Relaxed structures: amorphous Sn56In24Si12W8 oxide

A learned potential made each cell by melting and quenching, and DFT then relaxed it at 0 K.

A cell of the glass, with its volume free (In8O67Si4Sn19W3), relaxed in r2SCAN+rVV10:
101
Lattice="11.1575 0 0 0 11.1575 0 0 0 11.1575" pbc="T T T"
O 0.667 4.33 0.171
O 9.099 8.676 0.247
Sn 10.634 10.269 0.591
O 1.406 9.902 0.703
Sn 3.575 3.8 0.798
O 0.346 1.179 0.919
O 10.686 6.496 0.973
O 7.318 2.567 1.093
In 8.558 6.899 1.149
O 4.423 7.65 1.052
Sn 4.927 9.523 1.061
Sn 2.403 0.409 1.191
O 8.931 0.106 1.372
O 6.842 9.497 1.493
Sn 9.476 2.035 1.641
O 3.379 2.051 1.971
O 4.986 4.511 2.045
O 2.336 4.737 2.062
O 8.49 5.044 2.059
Sn 0.333 5.092 2.098
Sn 6.829 4.147 2.33
O 3.954 10.674 2.368
O 10.496 9.61 2.594
O 10.505 3.441 2.748
In 5.058 1.344 2.992
In 8.205 9.889 3.008
O 8.322 7.684 3.161
O 1.359 0.157 3.257
O 6.673 0.17 3.475
O 1.825 8.795 3.527
Si 0.573 9.88 3.595
O 9.369 1.484 3.695
O 6.582 2.78 3.761
O 0.636 5.753 3.912
In 2.51 4.913 4.13
O 3.673 6.795 4.085
O 1.488 2.96 4.324
Sn 10.623 2.799 4.743
Si 8.381 7.03 4.663
O 4.066 1.279 4.842
Sn 7.639 1.306 4.831
O 8.355 5.392 4.8
W 3.071 8.284 4.773
Sn 2.07 1.167 4.851
O 4.277 4.093 4.869
O 4.416 9.461 4.951
O 0.115 9.905 5.115
O 8.465 10.474 5.075
O 9.708 7.521 5.441
O 7.045 7.635 5.384
O 8.743 2.975 5.734
O 0.31 1.288 5.989
Si 8.104 4.457 6.121
Sn 9.636 9.334 6.148
O 11.1 4.221 6.168
O 6.483 4.319 6.242
O 2.541 10.95 6.232
O 2.258 7.936 6.302
Sn 4.759 11.138 6.273
O 6.46 0.976 6.356
O 2.607 5.058 6.444
W 4.719 4.801 6.454
O 4.859 6.596 6.573
Sn 6.446 7.891 7.224
W 1.213 4.253 7.431
O 5.294 9.492 7.431
O 8.548 5.12 7.504
Sn 1.03 11.107 7.592
O 2.126 2.745 7.68
O 8.283 8.712 7.709
O 10.875 9.577 7.668
O 4.525 3.907 7.983
O 4.326 0.593 8.196
In 1.987 7.835 8.421
O 1.41 5.814 8.542
O 2.303 9.87 8.604
O 6.32 6.619 8.757
O 0.009 3.909 8.888
In 3.827 2.323 9.146
O 0.702 0.964 9.181
Sn 4.254 9.944 9.198
Sn 7.716 5.286 9.339
O 3.867 7.881 9.306
In 9.702 8.573 9.283
O 7.243 3.437 9.579
O 9.313 6.347 9.796
O 0.412 7.793 9.793
O 9.684 10.593 9.977
O 6.834 0.899 10.186
Sn 0.065 5.841 10.188
O 5.882 9.288 10.264
Sn 0.357 2.482 10.371
O 3.777 5.172 10.513
Sn 4.995 6.726 10.55
Si 6.695 2.393 10.691
O 2.438 2.465 10.698
O 5.076 2.694 10.849
In 7.693 10.37 10.857
O 9.625 2.706 10.961
O 3.859 10.863 10.972
O 6.861 6.005 11.156

A cell of the glass, with its volume free (In8O67Si4Sn19W3), relaxed in r2SCAN+rVV10:
101
Lattice="10.9126 0 0 0 10.9126 0 0 0 10.9126" pbc="T T T"
Sn 3.096 10.61 0.025
O 4.98 0.439 0.134
O 1.503 4.428 0.28
O 2.811 7.61 0.528
Sn 10.74 9.234 0.477
O 10.095 0.199 0.558
O 7.987 2.181 0.802
Sn 3.165 3.291 0.857
O 5.441 3.608 1.192
O 10.025 5.532 1.325
In 1.303 6.231 1.374
Sn 9.066 3.815 1.456
O 5.238 8.669 1.521
O 7.239 10.244 1.477
Sn 7.191 8.145 1.606
Sn 4.428 6.794 1.744
O 9.205 8.089 1.81
Sn 8.735 0.688 1.855
O 6.469 6.243 1.878
O 3.303 10.414 1.989
O 3.121 5.238 2.126
Sn 5.354 10.762 2.068
O 0.601 8.832 2.295
O 3.366 2.452 2.557
O 9.912 2.387 2.738
Si 6.075 3.239 2.677
O 7.574 3.932 2.834
O 0.944 0.652 2.951
O 6.113 1.61 2.999
O 0.663 6.452 3.373
W 10.129 7.485 3.404
Sn 1.946 9.897 3.379
O 9.126 10.526 3.383
O 2.812 8.064 3.534
Si 0.19 1.83 3.733
O 4.846 6.641 3.811
O 7.085 8.113 3.801
O 5.352 4.054 3.899
O 8.963 6.268 3.938
In 6.868 5.784 3.998
In 3.217 3.808 4.137
O 5.047 10.384 4.055
O 1.195 2.951 4.369
Si 3.614 7.238 4.656
O 10.312 8.637 4.754
O 10.524 1.205 5.195
Sn 5.45 1.08 5.315
O 3.716 2.067 5.33
O 2.833 5.938 5.289
Sn 6.074 9.034 5.266
O 2.128 10.375 5.273
Sn 9.286 10.485 5.306
O 7.258 10.65 5.519
O 4.251 8.206 5.799
In 1.761 1.519 6.006
O 7.531 5.21 5.989
O 6.681 2.337 6.102
O 10.886 5.915 6.206
O 6.973 7.808 6.658
O 2.171 3.805 6.788
O 4.958 10.566 6.8
Sn 1.752 5.926 6.991
O 9.493 9.662 7.035
Sn 9.257 5.426 7.102
In 2.95 9.679 7.122
Sn 6.672 3.86 7.308
O 4.678 4.305 7.304
O 1.744 0.412 7.73
O 8.693 3.674 7.782
O 2.188 7.804 7.802
W 3.37 3.491 8.248
O 3.946 1.821 8.258
O 8.751 6.887 8.359
O 4.988 7.537 8.397
W 6.781 7.504 8.428
O 6.574 5.594 8.643
O 9.865 1.086 8.747
O 2.648 5.493 8.723
Sn 8.763 10.314 8.714
In 5.448 0.121 8.885
O 7.358 0.788 8.87
O 6.877 9.262 8.943
O 1.404 3.09 9.001
O 6.416 3.113 9.216
O 10.641 5.229 9.177
O 3.787 9.596 9.296
In 0.798 1.045 9.522
Sn 3.336 7.298 9.508
In 8.452 2.469 9.568
O 9.438 8.955 9.93
O 3.971 3.804 10.014
Si 0.49 4.021 9.967
O 1.327 10 10.312
Sn 9.343 6.474 10.361
Sn 6.073 4.689 10.453
O 7.473 7.33 10.55
O 10.276 3.075 10.682
O 8.1 4.688 10.723
O 4.769 6.203 10.714
O 0.229 7.318 10.817
O 2.353 1.561 10.904

A cell of the glass, with its volume free (In8O64Si4Sn19W2), relaxed in r2SCAN+rVV10:
97
Lattice="10.7818 0 0 0 10.7818 0 0 0 10.7818" pbc="T T T"
O 2.153 10.638 0.07
O 4.861 10.623 0.228
Sn 4.849 3.358 0.361
Sn 8.143 4.899 0.519
O 3.078 2.347 0.565
O 5.828 7.274 0.671
Sn 8.99 8.4 1.012
Sn 2.088 5.781 1.122
O 1.252 4.008 1.179
O 9.394 6.464 1.24
O 7.437 9.577 1.308
O 10.704 9.564 1.31
O 0.608 1.522 1.378
O 6.11 2.22 1.378
In 9.491 2.193 1.603
Si 1.807 2.55 1.626
O 3.493 7.283 1.715
O 4.192 4.673 1.914
O 9.091 4.193 2.227
O 6.993 5.59 2.285
Sn 5.258 6.484 2.589
O 8.254 1.115 2.753
Si 0.651 9.685 2.774
O 1.062 8.079 2.948
O 2.122 10.394 2.923
O 8.732 8.187 3.052
O 2.31 2.444 3.2
O 1.768 5.628 3.159
Sn 8.848 6.105 3.194
Sn 6.473 1.898 3.321
In 3.351 8.801 3.41
O 5.346 8.254 3.615
In 3.306 4.137 3.886
O 10.516 10.298 3.891
Si 1.18 6.871 4.048
In 8.479 10.173 4.063
O 6.409 0.105 4.2
O 5.017 2.961 4.246
O 7.598 3.235 4.381
O 4.668 5.75 4.454
O 10.472 6.548 4.584
In 2.424 0.913 4.796
O 7.87 5.966 4.888
O 2.395 7.443 4.98
O 3.825 10.161 4.999
In 6.236 4.518 5.305
Sn 5.691 9.443 5.433
O 9.213 0.985 5.551
O 10.124 4.215 5.613
O 2.463 4.752 5.769
O 7.653 9.189 5.846
O 1.146 2.091 6.026
Sn 8.665 2.835 5.985
O 1.426 10.28 6.141
Sn 9.252 6.082 6.409
Sn 3.671 6.313 6.355
O 4.554 8.15 6.548
O 3.92 1.824 6.573
O 6.594 2.378 6.829
Sn 10.74 0.62 6.86
Sn 0.94 3.941 6.879
O 7.912 4.474 7.047
O 5.21 5.099 7.047
O 10.016 7.903 7.176
O 5.685 10.609 7.187
O 7.602 6.991 7.328
In 2.794 9.205 7.262
W 5.266 1.51 7.656
O 9.776 2.542 7.659
O 10.726 5.537 7.77
O 2.439 7.077 7.763
Sn 8.294 8.839 7.814
O 9.249 10.643 8.036
Sn 6.779 5.493 8.411
O 1.915 3.757 8.541
O 3.538 0.099 8.654
Sn 0.556 7.226 8.736
O 1.191 9.14 8.719
O 5.345 6.916 8.81
O 0.581 1.027 8.903
Sn 8.892 1.697 9.191
O 4.586 2.492 9.209
O 6.963 9.114 9.235
O 6.911 1.306 9.271
In 2.423 1.983 9.27
O 8.264 5.958 9.655
O 3.553 8.614 9.946
O 9.722 8.553 9.877
Sn 0.257 10.22 10.157
Si 3.546 10.242 10.187
O 6.245 4.526 10.299
W 4.483 7.101 10.308
O 3.566 5.531 10.393
O 8.921 3.158 10.563
O 1.085 6.86 10.629
Sn 6.799 10.554 10.556
O 9.243 0.473 10.703

A cell of the glass, with its volume free (In8O67Si4Sn19W3), relaxed in r2SCAN+rVV10:
101
Lattice="10.9548 0 0 0 10.9548 0 0 0 10.9548" pbc="T T T"
O 5.43 0.728 0.06
O 3.083 1.927 0.074
In 8.219 3.3 0.304
O 9.381 7.237 0.356
O 2.768 10.053 0.36
O 6.071 8.93 0.472
O 5.485 6.11 0.567
Sn 7.286 7.086 0.718
O 6.246 3.082 0.896
O 8.67 9.8 0.854
O 10.061 2.625 1.13
Sn 9.594 0.688 1.231
O 0.267 10.354 1.233
Sn 1.287 5.844 1.373
Si 2.648 2.556 1.496
Sn 10.24 8.587 1.54
O 1.573 3.769 1.561
O 8.069 5.155 1.605
In 5.495 1.458 2.127
In 5.292 4.665 2.102
O 0.886 7.655 2.091
O 3.567 8.429 2.177
Sn 2.214 10.372 2.208
O 1.717 1.474 2.325
O 3.995 2.989 2.289
O 7.653 0.89 2.376
O 2.982 5.761 2.397
O 10.635 5.075 2.47
O 7.48 7.777 2.523
In 7.534 9.804 2.809
Sn 0.076 2.983 2.886
Si 9.042 5.096 2.937
O 3.96 0.095 2.97
Si 3.625 7.081 3.076
O 10.178 1.108 3.271
O 5.114 6.486 3.342
O 9.56 9.298 3.322
O 9.064 3.549 3.546
O 6.452 3.996 3.731
O 8.813 6.269 3.987
O 5.954 9.384 4.039
O 1.394 9.929 3.981
O 5.799 1.426 4.24
In 7.82 2.033 4.299
In 6.545 7.441 4.491
O 2.97 7.29 4.594
Sn 10.43 10.553 4.608
O 0.505 3.434 4.794
Sn 4.814 10.79 4.814
O 8.474 0.13 5.193
Si 6.26 4.386 5.305
O 10.947 6.1 5.543
O 4.707 4.647 5.602
Sn 2.008 8.767 5.563
O 7.049 5.783 5.683
O 8.064 8.314 5.792
O 0.025 8.89 5.906
O 0.14 0.786 6.036
O 7.08 3.125 6.032
Sn 8.995 6.47 6.002
O 3.467 10.001 6.06
O 2.209 4.856 6.219
W 0.482 4.497 6.313
Sn 3.749 6.143 6.435
O 5.122 7.635 6.382
O 5.884 10.568 6.565
O 9.357 4.563 6.741
Sn 7.825 10.048 6.809
O 2.316 7.602 7.21
O 0.463 2.882 7.435
W 10.726 1.227 7.813
O 8.987 1.806 7.75
Sn 4.989 9.083 7.77
Sn 7.927 3.552 7.864
O 9.411 7.296 7.868
Sn 10.831 8.865 7.937
O 9.491 10.351 7.926
O 6.398 4.81 7.969
O 1.118 10.473 8.019
O 0.445 5.452 8.094
O 3.618 5.593 8.379
O 6.92 9.527 8.56
O 3.926 1.571 8.661
O 6.544 2.375 9.043
Sn 1.895 6.428 9.097
O 3.845 9.796 9.178
O 5.017 7.627 9.263
O 0.4 1.278 9.529
O 8.997 4.172 9.525
Sn 5.497 5.696 9.452
Sn 9.748 6.106 9.549
O 0.453 7.876 9.506
In 2.355 0.309 9.613
O 7.539 6.38 9.837
W 4.978 2.247 9.918
O 4.527 3.984 10.142
In 7.128 10.506 10.378
O 0.551 5.49 10.536
O 8.421 1.186 10.615
O 2.777 6.969 10.816
Sn 4.098 8.527 10.946

A cell of the glass, with its volume free (In8O67Si4Sn19W3), relaxed in r2SCAN+rVV10:
101
Lattice="10.9065 0 0 0 10.9065 0 0 0 10.9065" pbc="T T T"
In 10.373 2.589 0.144
O 5.535 9.667 0.334
O 1.2 1.372 0.358
Sn 5.185 3.448 0.413
O 9.249 8.229 0.547
O 5.821 1.507 0.616
O 9.5 5.206 0.706
O 0.635 7.27 0.834
Sn 7.349 8.908 0.849
O 2.463 9.93 0.828
In 7.385 5.635 1
O 3.224 3.067 1.069
O 5.044 5.368 1.149
Si 3.727 6.324 1.299
O 0.552 3.966 1.828
Sn 4.188 9.643 1.791
O 10.819 10.227 1.824
O 9.249 2.835 1.941
Sn 1.625 0.382 2.031
Sn 7.553 1.647 1.954
O 6.541 3.583 2
O 4.234 7.672 2.021
W 10.69 8.418 2.014
O 7.029 7.427 2.1
O 7.744 10.493 2.124
O 2.713 5.653 2.433
Sn 2.252 3.64 2.792
W 9.845 4.56 2.781
O 3.372 0.217 2.991
O 8.176 5.169 2.97
O 10.734 6.169 3.149
O 1.188 8.375 3.232
O 9.316 8.455 3.169
O 1.117 1.804 3.319
O 5.401 9.593 3.415
O 6.16 1.688 3.568
O 8.741 1.185 3.795
Sn 5.785 3.647 3.849
In 5.93 7.594 3.795
O 3.822 3.136 4.033
Sn 1.602 6.533 4.088
Sn 8.424 10.108 4.105
O 10.044 3.681 4.325
O 5.713 5.588 4.38
In 4.823 0.413 4.547
O 1.767 4.578 4.629
O 3.299 7.457 4.584
Sn 10.463 1.678 4.719
O 7.464 8.604 4.99
O 10.346 10.485 4.985
O 6.907 0.149 5.659
O 0.398 7.195 5.733
O 6.47 3.569 5.779
O 0.997 2.264 5.967
Sn 2.781 3.297 6.04
Si 3.757 8.084 5.977
O 4.089 9.714 5.954
O 3.907 1.513 6.224
O 5.296 7.487 6.159
O 8.61 6.25 6.26
In 0.574 9.301 6.304
Sn 5.708 5.384 6.434
O 9.411 2.002 6.501
In 7.374 1.909 6.593
O 3.864 4.839 6.627
In 6.505 9.285 6.73
W 10.091 6.497 7.079
O 2.622 7.901 7.076
O 10.686 4.816 7.165
O 9.898 8.525 7.393
O 1.539 10.748 7.357
Sn 3.537 0.027 7.62
Sn 10.828 2.847 7.712
O 1.943 3.345 7.931
O 6.603 5.653 8.135
O 5.464 10.608 8.072
O 7.352 8.207 8.247
O 6.968 2.042 8.626
O 1.117 6.655 8.844
O 4.829 7.475 8.811
Si 6.372 7.058 8.943
O 9.249 3.504 9.027
O 9.518 6.613 8.998
O 0.02 1.45 9.117
Sn 2.864 7.568 9.105
O 2.949 9.555 9.19
O 3.034 1.152 9.313
Sn 9.243 8.686 9.333
O 4.335 3.71 9.573
Sn 1.353 10.855 9.629
Si 7.888 2.926 9.664
Sn 2.525 3.055 9.849
O 0.097 9.409 9.807
In 6.219 0.315 9.866
O 0.777 4.027 10.147
O 7.937 10.022 10.094
O 6.988 4.054 10.42
Sn 0.055 5.91 10.39
O 6.96 7.103 10.45
O 8.346 1.793 10.798
O 2.995 6.497 10.792

A cell of the glass, with its volume free (In8O67Si4Sn19W3), relaxed in r2SCAN+rVV10:
101
Lattice="11.0937 0 0 0 11.0937 0 0 0 11.0937" pbc="T T T"
O 0.38 3.009 0.098
O 5.087 4.861 0.332
Sn 11.004 6.993 0.268
O 5.18 10.458 0.316
O 10.094 5.142 0.428
O 8.01 10.179 0.41
Sn 6.898 0.622 0.525
Sn 9.94 9.908 0.463
W 4.905 8.589 0.646
O 5.401 1.952 0.78
O 2.775 3.807 1.003
O 7.521 5.506 0.969
O 0.414 8.849 1.037
In 1.175 1.543 1.412
O 10.356 0.595 1.511
O 1.377 6.495 1.527
O 3.079 0.809 1.791
O 5.801 7.705 1.952
Sn 5.911 5.707 2.144
O 9.522 7.16 2.149
O 7.551 1.349 2.236
O 3.537 9.107 2.216
Sn 9.077 5.205 2.296
In 2.037 4.88 2.637
O 9.337 9.636 2.675
Sn 5.364 2.012 2.801
O 0.922 3.043 2.796
In 1.667 8.228 2.767
O 6.013 3.824 2.867
O 4.102 5.711 2.936
O 5.478 0.006 3.205
Sn 9.034 0.457 3.181
Si 9.534 8.195 3.405
O 8.932 3.386 3.47
Sn 3.498 10.698 3.454
O 10.769 5.164 3.638
O 7.51 5.713 3.55
O 1.656 10.219 3.978
O 3.782 1.741 4.131
O 11.011 8.12 4.087
O 2.111 6.618 4.247
Sn 10.831 3.163 4.361
O 10.249 1.217 4.532
O 6.422 2.106 4.608
Sn 7.213 3.978 4.595
O 8.501 7.929 4.633
O 2.789 4.149 4.7
O 7.914 10.745 4.74
Sn 3.919 5.905 4.945
O 4.714 7.71 5.018
Sn 6.059 0.255 5.242
O 1.447 1.979 5.25
Si 2.935 2.62 5.233
In 0.301 6.374 5.251
O 4.252 10.427 5.503
In 0.685 0.01 5.63
O 5.635 4.932 5.582
O 10.99 4.257 6.098
Sn 8.393 9.225 6.109
O 8.15 4.458 6.293
O 10.153 10.027 6.425
O 3.676 2.576 6.679
Sn 4.74 8.607 6.722
O 6.452 9.812 6.659
O 6.69 1.209 7.007
O 3.653 5.804 7.032
O 0.893 7.265 6.982
Sn 6.767 5.494 7.254
Si 0.335 3.77 7.6
O 6.286 7.413 7.579
O 1.274 10.556 7.597
O 0.517 2.181 7.661
O 8.976 8.046 7.671
Sn 3.763 3.994 8.039
O 1.703 4.524 7.994
O 3.384 8.391 8.11
In 11 8.794 8.083
Sn 2.316 6.701 8.374
W 6.421 0.213 8.472
O 5.751 4.215 8.452
O 10.323 4.27 8.743
O 4.686 0.045 8.806
O 7.457 9.913 8.946
Sn 0.528 0.688 8.976
O 7.802 5.83 9.054
Sn 7.756 7.854 9.303
O 9.916 1.726 9.592
O 0.799 7.296 9.564
O 6.925 1.393 9.74
O 3.288 5.398 9.689
O 10.583 10.21 9.65
O 3.771 2.96 9.846
W 9.986 3.379 10.343
In 6.819 4.507 10.34
O 1.765 0.788 10.507
O 6.122 8.054 10.453
O 9.359 8.022 10.592
In 3.792 0.953 10.799
Si 3.648 4.304 10.873
O 8.319 3.189 11.039
O 3.539 7.812 11.056
